Relaxed surfaces of La2Co2Rh3B4 (Fmmm)

Miller indices refer to the conventional cell with roughly a = 5.4 Å, b = 10.0 Å, c = 11.1 Å. A slab's termination, or an adsorbate's site, needn't be the most stable one. Unless it was free, the lattice is the bulk crystal's, which may come from another functional.

A (010) slab (24 B, 12 Co, 12 La and 18 Rh atoms, net moment 2.7 μB), relaxed in r2SCAN:
66
Lattice="5.371 0 0 0 10.9476 0 0 0 30.5436" pbc="T T F"
Rh 2.685 5.474 7.901
La 0 3.75 8.005
La 0 7.202 8.001
B 2.685 3.978 9.34
B 2.685 6.969 9.34
B 0 1.446 9.771
B 0 9.498 9.771
Co 1.392 2.724 10.236
Co 3.979 2.724 10.236
Co 1.392 8.223 10.238
Co 3.979 8.223 10.238
Rh 1.335 5.473 10.289
Rh 4.035 5.473 10.289
Rh 1.348 0 10.372
Rh 4.023 0 10.372
B 0 3.961 11.09
B 0 6.986 11.088
B 2.685 1.525 11.159
B 2.685 9.422 11.161
Rh 2.685 0.001 12.819
La 0 1.618 12.785
La 2.685 3.878 12.771
Rh 0 5.473 12.77
La 2.685 7.068 12.771
La 0 9.33 12.786
B 2.685 1.505 14.445
B 0 3.976 14.431
B 0 6.972 14.431
B 2.685 9.443 14.445
Rh 1.345 0 15.288
Rh 4.026 0 15.288
Co 1.343 2.737 15.272
Co 4.028 2.737 15.272
Rh 1.345 5.474 15.256
Rh 4.026 5.474 15.256
Co 1.343 8.211 15.272
Co 4.028 8.211 15.272
B 0 1.498 16.112
B 2.685 3.969 16.098
B 2.685 6.979 16.098
B 0 9.45 16.112
Rh 2.685 5.473 17.724
Rh 0 0.001 17.774
La 2.685 1.595 17.773
La 0 3.856 17.758
La 0 7.092 17.757
La 2.685 9.353 17.773
B 2.685 3.949 19.385
B 2.685 7 19.383
B 0 1.513 19.454
B 0 9.435 19.455
Rh 1.348 5.474 20.171
Rh 4.023 5.474 20.171
Rh 1.335 0 20.255
Rh 4.035 0 20.255
Co 1.392 2.75 20.307
Co 3.979 2.75 20.307
Co 1.392 8.199 20.306
Co 3.979 8.199 20.306
B 0 4.027 20.773
B 0 6.923 20.773
B 2.685 1.496 21.204
B 2.685 9.453 21.204
La 0 1.723 22.539
La 0 9.22 22.543
Rh 2.685 0 22.643

A (010) slab (24 B, 12 Co, 12 La and 18 Rh atoms), relaxed in r2SCAN with the first 22 atoms held:
66
Lattice="5.371 0 0 0 10.9476 0 0 0 28.8966" pbc="T T F"
B 2.685 1.505 12.788
B 0 3.969 12.788
B 0 6.978 12.788
B 2.685 9.443 12.788
Rh 1.343 0 13.625
Rh 4.028 0 13.625
Co 1.343 2.737 13.625
Co 4.028 2.737 13.625
Rh 1.343 5.474 13.625
Rh 4.028 5.474 13.625
Co 1.343 8.211 13.625
Co 4.028 8.211 13.625
B 0 1.505 14.462
B 2.685 3.969 14.462
B 2.685 6.978 14.462
B 0 9.443 14.462
Rh 0 0 16.109
La 2.685 1.601 16.109
La 0 3.872 16.109
Rh 2.685 5.474 16.109
La 0 7.075 16.109
La 2.685 9.346 16.109
B 0 1.456 8.1
B 2.685 4.018 8.1
B 2.685 6.93 8.1
B 0 9.492 8.1
Co 1.343 2.737 8.638
Co 4.028 2.737 8.638
Co 1.343 8.211 8.638
Co 4.028 8.211 8.638
Rh 1.341 0 8.688
Rh 4.03 0 8.688
Rh 1.344 5.474 8.688
Rh 4.027 5.474 8.688
B 2.685 1.535 9.482
B 0 3.939 9.482
B 0 7.009 9.482
B 2.685 9.413 9.482
Rh 2.685 0 11.142
La 0 1.605 11.122
La 2.685 3.869 11.122
Rh 0 5.474 11.142
La 2.685 7.079 11.122
La 0 9.343 11.122
B 0 1.5 17.775
B 2.685 3.973 17.775
B 2.685 6.974 17.775
B 0 9.447 17.775
Rh 1.346 0 18.549
Rh 4.025 0 18.549
Rh 1.34 5.474 18.549
Rh 4.031 5.474 18.549
Co 1.343 2.737 18.623
Co 4.028 2.737 18.623
Co 1.343 8.211 18.623
Co 4.028 8.211 18.623
B 2.685 1.52 19.529
B 0 3.954 19.529
B 0 6.994 19.529
B 2.685 9.427 19.529
Rh 2.685 0 20.953
La 0 1.588 21.024
La 2.685 3.886 21.024
Rh 0 5.474 20.953
La 2.685 7.062 21.024
La 0 9.359 21.024

A (111) slab (24 B, 12 Co, 12 La and 18 Rh atoms, net moment 2.2 μB), relaxed in r2SCAN:
66
Lattice="5.6473 0 0 2.5541 11.9237 0 0 0 28.6542" pbc="T T F"
Rh 2.997 5.04 7.972
La 5.665 6.184 8.416
La 4.38 0.335 8.516
B 2.891 3.007 8.828
B 4.211 8.769 8.97
Co 2.818 7.523 9.104
Co 1.58 1.629 9.198
B 4.2 11.742 9.759
B 2.896 5.758 9.886
Rh 5.625 9.988 9.921
Rh 2.866 10.081 9.898
Rh 1.526 4.114 10.037
Rh 4.365 4 10.064
B 7.026 8.344 10.097
B 5.754 2.388 10.166
Co 0.206 0.616 11.096
Co 1.467 6.604 11.115
B 5.784 5.155 11.336
B 7.079 11.109 11.271
La 3.062 1.65 11.504
La 4.364 7.603 11.548
Rh 7.206 9.135 12.122
Rh 5.93 3.138 12.202
La 4.368 10.575 12.75
La 3.076 4.604 12.786
B 0.353 1.128 13.023
B 1.639 7.115 13.015
Co 7.179 11.618 13.243
Co 5.911 5.66 13.27
B 6.021 3.899 14.221
B 7.298 9.877 14.19
Rh 1.814 2.195 14.346
Rh 4.635 2.195 14.349
Rh 3.095 8.201 14.308
Rh 5.922 8.201 14.305
B 4.535 6.498 14.433
B 3.258 0.52 14.464
Co 4.646 4.736 15.384
Co 5.932 10.702 15.411
B 3.271 3.282 15.64
B 4.556 9.269 15.631
La 1.834 5.792 15.868
La 3.095 11.745 15.905
Rh 3.35 1.262 16.532
Rh 4.627 7.258 16.452
La 6.192 2.793 17.107
La 7.494 8.747 17.15
B 4.773 5.241 17.318
B 6.032 11.211 17.384
Co 3.442 3.792 17.539
Co 4.704 9.781 17.558
B 4.802 8.008 18.488
B 3.531 2.052 18.558
Rh 3.384 6.282 18.617
Rh 6.191 6.397 18.59
Rh 4.931 0.409 18.733
Rh 2.043 0.316 18.756
B 2.014 4.639 18.768
B 3.263 10.579 18.896
Co 3.329 8.767 19.456
Co 2.091 2.873 19.55
B 0.699 1.628 19.685
B 2.018 7.39 19.826
La 6.176 10.062 20.138
La 4.892 4.212 20.239
Rh 1.912 5.357 20.682

A (011) slab (24 B, 12 Co, 12 La and 18 Rh atoms), relaxed in r2SCAN with the first 26 atoms held:
66
Lattice="5.371 0 0 0 14.7841 0 0 0 26.3044" pbc="T T F"
La 2.685 6.206 11.127
La 2.685 13.598 11.127
B 2.685 3.346 11.499
B 2.685 10.738 11.499
Rh 1.343 1.669 11.89
Rh 4.028 1.669 11.89
Rh 1.343 9.061 11.89
Rh 4.028 9.061 11.89
B 0 7.385 12.282
B 0 14.777 12.282
La 0 4.524 12.653
La 0 11.917 12.653
B 2.685 1.118 13.521
B 2.685 8.51 13.521
Rh 2.685 3.339 13.73
Co 1.343 7.035 13.73
Co 4.028 7.035 13.73
Rh 2.685 10.731 13.73
Co 1.343 14.427 13.73
Co 4.028 14.427 13.73
B 2.685 5.56 13.938
B 2.685 12.952 13.938
La 0 2.153 14.806
La 0 9.545 14.806
B 0 6.685 15.177
B 0 14.077 15.177
B 0 7.175 7.995
B 0 14.567 7.995
Rh 1.354 5.768 8.446
Rh 4.017 5.768 8.446
Rh 1.354 13.16 8.446
Rh 4.017 13.16 8.446
La 2.685 1.225 8.577
La 2.685 8.617 8.577
B 2.685 4.182 8.692
B 2.685 11.574 8.692
B 0 5.099 9.851
B 0 12.491 9.851
Co 1.35 3.628 10.024
Co 4.021 3.628 10.024
Co 1.35 11.02 10.024
Co 4.021 11.02 10.024
Rh 0 0.085 10.083
Rh 0 7.477 10.083
B 0 2.183 10.21
B 0 9.575 10.21
Rh 1.348 4.995 15.517
Rh 4.023 4.995 15.517
Rh 1.348 12.387 15.517
Rh 4.023 12.387 15.517
B 2.685 3.258 15.973
B 2.685 10.651 15.973
La 2.685 0.357 16.542
La 2.685 7.749 16.542
B 0 4.515 17.193
Rh 0 6.767 17.224
B 0 11.907 17.193
Rh 0 14.159 17.224
Co 1.214 2.971 17.299
Co 4.157 2.971 17.299
Co 1.214 10.363 17.299
Co 4.157 10.363 17.299
B 0 1.409 17.664
B 0 8.801 17.664
La 2.685 4.63 18.463
La 2.685 12.023 18.463

A (133) slab (40 B, 20 Co, 20 La and 30 Rh atoms, net moment 1.5 μB), relaxed in r2SCAN:
110
Lattice="9.465 0 0 4.2501 13.8338 0 0 0 26.7945" pbc="T T F"
Rh 4.853 4.445 7.982
Co 6.892 7.382 8.515
Co 9.416 0.411 8.554
La 9.403 5.15 8.614
B 6.422 5.497 8.665
La 6.768 12.14 8.701
La 4.958 1.326 8.763
B 3.223 5.288 8.764
B 10.214 12.221 8.838
B 13.026 12.376 8.849
La 11.885 8.153 8.976
Rh 2.547 3.328 9.071
Rh 9.391 10.411 9.076
B 1.656 1.297 9.167
B 7.899 1.476 9.151
Rh 7.181 3.538 9.158
B 8.549 8.233 9.185
B 5.377 8.401 9.178
Rh 4.545 10.547 9.183
Co 4.623 6.566 9.467
Co 11.47 13.458 9.509
Rh 9.632 2.586 10.074
Rh 7.04 9.512 10.055
Co 2.382 5.645 10.556
Co 9.27 12.59 10.596
B 1.727 3.787 10.936
B 8.597 10.73 10.95
La 4.864 3.838 11.01
B 8.049 3.797 11.025
B 5.446 10.714 11.021
La 11.719 10.775 11.011
Rh 9.476 8.612 11.131
Rh 2.592 1.666 11.175
Rh 7.357 1.738 11.234
La 7.175 6.535 11.209
Rh 4.738 8.66 11.211
B 3.979 6.606 11.337
B 10.274 6.624 11.268
La 4.559 13.45 11.255
B 7.679 13.545 11.301
B 10.862 13.542 11.386
Co 9.623 4.79 11.709
Co 7.021 11.71 11.717
Rh 2.43 7.815 12.243
Rh 5.036 0.888 12.261
Co 7.346 3.917 12.872
Co 4.736 10.832 12.872
B 3.456 2.066 13.192
B 6.622 2.054 13.231
B 4.02 8.97 13.227
La 7.188 9.038 13.238
B 10.318 8.991 13.186
La 9.804 2.128 13.271
Rh 2.775 0.013 13.418
Rh 7.505 0.027 13.415
Rh 4.889 6.937 13.379
Rh 9.619 6.95 13.376
La 2.59 4.836 13.524
B 5.772 4.909 13.563
B 8.938 4.898 13.603
B 6.327 11.806 13.609
La 9.456 11.759 13.556
B 12.624 11.827 13.567
Co 5.048 3.046 13.923
Co 11.908 9.965 13.922
Rh 7.358 6.076 14.534
Rh 4.749 12.982 14.552
Co 2.771 2.174 15.085
Co 9.623 9.087 15.077
B 5.782 7.256 15.409
B 2.12 0.339 15.526
B 8.415 0.357 15.458
La 2.62 7.348 15.54
B 8.965 7.252 15.494
La 5.219 0.429 15.585
Rh 5.037 5.225 15.56
Rh 9.802 5.297 15.62
Rh 11.906 12.137 15.584
Rh 7.169 12.186 15.664
La 7.53 3.126 15.785
B 4.345 3.167 15.769
La 4.925 10.022 15.783
B 8.047 10.068 15.845
B 11.198 10.083 15.773
B 1.202 3.176 15.859
Co 0.547 1.319 16.239
Co 7.374 8.207 16.199
Rh 2.762 4.378 16.721
Rh 9.604 11.285 16.739
Co 7.771 0.398 17.328
Co 5.174 7.339 17.285
Rh 5.213 3.425 17.636
B 4.495 5.488 17.643
B 10.738 5.667 17.627
Rh 12.099 10.251 17.612
B 11.267 12.396 17.616
B 8.095 12.564 17.61
Rh 9.847 3.635 17.723
Rh 7.253 10.387 17.719
La 4.759 12.645 17.819
B 3.618 8.422 17.946
B 9.171 1.675 18.031
La 7.436 5.638 18.031
B 6.43 8.576 17.956
B 5.972 1.467 18.13
La 9.876 8.658 18.093
La 2.991 1.814 18.181
Co 2.978 6.553 18.241
Co 9.752 13.416 18.28
Rh 7.541 2.518 18.813
